Relaxed structures: P6/mmm YGa2(10-11) on P-3m1 CaMg2As2(0001)

6 cells of YGa2(10-11) on 8 of CaMg2As2(0001), with [1-543] along [5-4-10]; the film is strained by −1.2% and −3.5% in the plane and +2.1% along its normal. The learned potential PET-MAD placed the film on the substrate, for up to three pairs of terminations. DFT then relaxed up to 6 Å on each side of the interface, with the rest of the substrate held and the rest of the film rigid, and the same atoms of each slab alone.

The interface (48 As, 24 Ca, 60 Ga, 48 Mg and 30 Y atoms), relaxed in r2SCAN+rVV10:
210
Lattice="-2.1677 11.2638 0 -10.8386 -3.7546 0 0 0 46.08" pbc="T T F"
Mg -8.674 -2.499 6.514
Mg -10.841 1.256 6.514
Mg -6.506 1.256 6.514
Mg -2.171 1.256 6.514
Mg -8.674 5.011 6.514
Mg -4.338 5.011 6.514
Mg -6.506 8.765 6.514
Mg -2.171 8.765 6.514
As -10.841 -1.248 7.133
As -6.505 -1.248 7.133
As -8.673 2.506 7.133
As -4.337 2.506 7.133
As -10.84 6.261 7.133
As -6.505 6.261 7.133
As -2.17 6.261 7.133
As -4.337 10.015 7.133
Ca -10.835 -3.75 8.967
Ca -8.667 0.004 8.967
Ca -4.332 0.004 8.967
Ca -10.835 3.759 8.967
Ca -6.5 3.759 8.967
Ca -2.164 3.759 8.967
Ca -8.667 7.513 8.967
Ca -4.332 7.513 8.967
As -8.671 -2.504 10.715
As -10.838 1.251 10.715
As -6.503 1.251 10.715
As -2.167 1.251 10.715
As -8.671 5.006 10.715
As -4.335 5.006 10.715
As -6.503 8.76 10.715
As -2.167 8.76 10.715
Mg -10.839 -1.252 11.533
Mg -6.503 -1.252 11.533
Mg -8.671 2.503 11.533
Mg -4.335 2.503 11.533
Mg -10.839 6.258 11.533
Mg -6.503 6.258 11.533
Mg -2.168 6.258 11.533
Mg -4.335 10.012 11.533
Mg -8.671 -2.503 13.435
Mg -10.839 1.251 13.435
Mg -6.503 1.251 13.435
Mg -2.168 1.251 13.435
Mg -8.671 5.006 13.435
Mg -4.335 5.006 13.435
Mg -6.503 8.761 13.435
Mg -2.168 8.761 13.435
As -10.839 -1.252 14.254
As -6.503 -1.252 14.254
As -8.671 2.503 14.254
As -4.335 2.503 14.254
As -10.839 6.258 14.254
As -6.503 6.258 14.254
As -2.168 6.258 14.254
As -4.335 10.012 14.254
Ca -8.671 0 16.034
Ca -4.335 0 16.034
Ca 0 0 16.034
Ca -10.839 3.755 16.034
Ca -6.503 3.755 16.034
Ca -2.168 3.755 16.034
Ca -8.671 7.509 16.034
Ca -4.335 7.509 16.034
As -8.671 -2.503 17.814
As -10.839 1.251 17.814
As -6.503 1.251 17.814
As -2.168 1.251 17.814
As -8.671 5.006 17.814
As -4.335 5.006 17.814
As -6.503 8.761 17.814
As -2.168 8.761 17.814
Mg -10.839 -1.252 18.633
Mg -6.503 -1.252 18.633
Mg -8.671 2.503 18.633
Mg -4.335 2.503 18.633
Mg -10.839 6.258 18.633
Mg -6.503 6.258 18.633
Mg -2.168 6.258 18.633
Mg -4.335 10.012 18.633
Mg -8.671 -2.503 20.535
Mg -10.839 1.251 20.535
Mg -6.503 1.251 20.535
Mg -2.168 1.251 20.535
Mg -8.671 5.006 20.535
Mg -4.335 5.006 20.535
Mg -6.503 8.761 20.535
Mg -2.168 8.761 20.535
As -6.491 -1.247 21.334
As -8.659 2.5 21.332
As -10.848 6.251 21.321
As -6.498 6.255 21.343
As -10.862 -1.256 21.361
As -4.324 2.5 21.396
As -2.169 6.253 21.354
As -4.338 10.025 21.391
Ca -8.655 -0.019 23.044
Ca -10.803 3.759 23.07
Ca -6.489 3.774 23.138
Ca -2.178 3.791 23.145
Ca -8.674 7.485 23.06
Ca -4.351 7.495 23.112
Ca -4.377 -0.002 23.156
Ca -12.984 7.491 23.154
As -8.648 -2.59 24.652
As -10.767 1.157 24.788
As -8.719 4.99 24.823
As -2.075 8.685 24.846
As -6.518 1.291 24.948
As -6.565 8.85 24.907
As -4.327 5.129 24.973
Mg -6.64 -1.228 25.544
As -1.991 1.255 25.501
Mg -8.658 2.566 25.563
Mg -6.625 6.32 25.622
Mg -2.002 6.137 25.706
Mg -10.436 -1.244 25.84
Mg -4.378 2.561 25.793
Mg -10.691 6.318 25.77
Mg -4.274 9.694 25.761
Ga -10.154 1.397 27.534
Ga -1.746 8.382 27.496
Ga -2.251 0.145 27.867
Ga -7.514 -1.69 28.037
Y -4.365 6.038 28.021
Y -6.847 9.228 28.01
Y -7.192 1.171 28.11
Y -1.849 2.987 28.208
Ga -7.146 6.428 28.217
Ga -4.634 3.286 28.294
Y -9.742 4.304 28.278
Y -12.347 7.443 28.398
Ga -9.706 -0.821 28.532
Ga -1.373 6.094 28.478
Ga -9.396 7.228 28.496
Ga -3.859 9.123 28.511
Ga -6.83 4.093 28.606
Ga -4.309 0.983 28.705
Ga -5.232 8.041 30.264
Ga -5.605 -0.149 30.365
Ga -2.65 5.025 30.354
Ga -10.883 -1.798 30.496
Ga -7.997 3.138 30.51
Ga -10.478 6.326 30.543
Y -2.456 -0.088 30.91
Y -10.44 1.192 30.896
Y -2.115 8.066 30.855
Y -7.91 -1.983 31.032
Y -5.037 2.972 31.121
Y -7.543 6.124 31.087
Ga -7.362 1.06 31.448
Ga -9.938 4.18 31.401
Ga -12.443 7.334 31.427
Ga -1.932 3.012 31.46
Ga -4.388 6.171 31.517
Ga -6.893 9.239 31.522
Ga -8.573 0.073 33.24
Ga -3.154 1.95 33.24
Ga -11.102 3.202 33.24
Ga -5.683 5.079 33.24
Ga -8.211 8.208 33.24
Ga -2.792 10.085 33.24
Y -10.959 -1.901 33.714
Y -5.54 -0.024 33.714
Y -8.069 3.105 33.714
Y -2.649 4.983 33.714
Y -10.598 6.234 33.714
Y -5.178 8.111 33.714
Ga -7.926 -1.996 34.19
Ga -2.507 -0.119 34.19
Ga -10.455 1.133 34.19
Ga -5.036 3.01 34.19
Ga -7.565 6.139 34.19
Ga -2.146 8.016 34.19
Ga -9.149 -3.016 35.969
Ga -3.73 -1.139 35.969
Ga -6.259 1.99 35.969
Ga -0.84 3.867 35.969
Ga -8.788 5.119 35.969
Ga -3.369 6.996 35.969
Y -8.619 0.034 36.42
Y -3.2 1.912 36.42
Y -11.148 3.163 36.42
Y -5.729 5.041 36.42
Y -8.258 8.169 36.42
Y -2.838 10.047 36.42
Ga -11.044 -1.966 36.958
Ga -5.625 -0.089 36.958
Ga -8.154 3.04 36.958
Ga -2.735 4.917 36.958
Ga -10.683 6.169 36.958
Ga -5.264 8.046 36.958
Ga -6.863 -1.129 38.816
Ga -1.444 0.748 38.816
Ga -9.392 1.999 38.816
Ga -3.973 3.877 38.816
Ga -11.921 5.128 38.816
Ga -6.502 7.005 38.816
Y -9.259 -3.096 39.155
Y -3.839 -1.219 39.155
Y -6.368 1.91 39.155
Y -0.949 3.787 39.155
Y -8.897 5.039 39.155
Y -3.478 6.916 39.155
Ga -8.957 -0.244 39.619
Ga -3.538 1.633 39.619
Ga -11.486 2.884 39.619
Ga -6.067 4.762 39.619
Ga -8.596 7.891 39.619
Ga -3.177 9.768 39.619

The strained slab of P6/mmm YGa2(10-11) alone (60 Ga and 30 Y atoms), relaxed in r2SCAN+rVV10:
90
Lattice="-2.1677 11.2638 0 -10.8386 -3.7546 0 0 0 25.6" pbc="T T F"
Ga -7.577 -1.74 6.862
Ga -2.158 0.136 6.861
Ga -10.106 1.388 6.862
Ga -4.687 3.265 6.86
Ga -7.216 6.394 6.861
Ga -1.796 8.272 6.861
Y -7.27 1.125 7.34
Y -1.851 3.002 7.34
Y -9.799 4.254 7.34
Y -4.38 6.131 7.34
Y -12.328 7.383 7.34
Y -6.909 9.259 7.34
Ga -9.643 -0.834 7.705
Ga -4.223 1.044 7.706
Ga -6.752 4.172 7.706
Ga -1.333 6.049 7.705
Ga -9.281 7.301 7.705
Ga -3.862 9.178 7.706
Ga -10.914 -1.892 9.515
Ga -5.494 -0.015 9.515
Ga -8.023 3.114 9.515
Ga -2.604 4.991 9.515
Ga -10.552 6.243 9.515
Ga -5.133 8.12 9.515
Y -7.87 -1.984 10.063
Y -2.451 -0.107 10.063
Y -10.399 1.145 10.063
Y -4.98 3.022 10.063
Y -7.509 6.151 10.063
Y -2.09 8.028 10.063
Ga -7.306 1.106 10.578
Ga -1.886 2.984 10.579
Ga -9.835 4.235 10.578
Ga -4.415 6.113 10.578
Ga -12.363 7.365 10.579
Ga -6.945 9.241 10.578
Ga -8.557 0.064 12.325
Ga -3.137 1.941 12.325
Ga -11.086 3.193 12.325
Ga -5.666 5.07 12.325
Ga -8.195 8.199 12.325
Ga -2.776 10.076 12.325
Y -10.943 -1.91 12.8
Y -5.523 -0.033 12.8
Y -8.052 3.096 12.8
Y -2.633 4.974 12.8
Y -10.581 6.225 12.8
Y -5.162 8.102 12.8
Ga -7.91 -2.005 13.275
Ga -2.491 -0.128 13.275
Ga -10.439 1.124 13.275
Ga -5.02 3.001 13.275
Ga -7.549 6.13 13.275
Ga -2.13 8.007 13.275
Ga -9.133 -3.025 15.054
Ga -3.714 -1.148 15.054
Ga -6.243 1.981 15.054
Ga -0.824 3.858 15.054
Ga -8.772 5.11 15.054
Ga -3.353 6.987 15.054
Y -8.603 0.025 15.505
Y -3.183 1.903 15.505
Y -11.132 3.154 15.505
Y -5.713 5.031 15.505
Y -8.242 8.16 15.505
Y -2.822 10.038 15.505
Ga -11.028 -1.975 16.043
Ga -5.609 -0.098 16.043
Ga -8.138 3.031 16.043
Ga -2.719 4.908 16.043
Ga -10.667 6.16 16.043
Ga -5.248 8.037 16.043
Ga -6.847 -1.139 17.901
Ga -1.428 0.739 17.901
Ga -9.376 1.99 17.901
Ga -3.957 3.868 17.901
Ga -11.905 5.119 17.901
Ga -6.486 6.996 17.901
Y -9.242 -3.105 18.241
Y -3.823 -1.228 18.241
Y -6.352 1.901 18.241
Y -0.933 3.778 18.241
Y -8.881 5.029 18.241
Y -3.462 6.907 18.241
Ga -8.941 -0.253 18.704
Ga -3.522 1.624 18.704
Ga -11.47 2.875 18.704
Ga -6.051 4.753 18.704
Ga -8.58 7.882 18.704
Ga -3.16 9.759 18.704
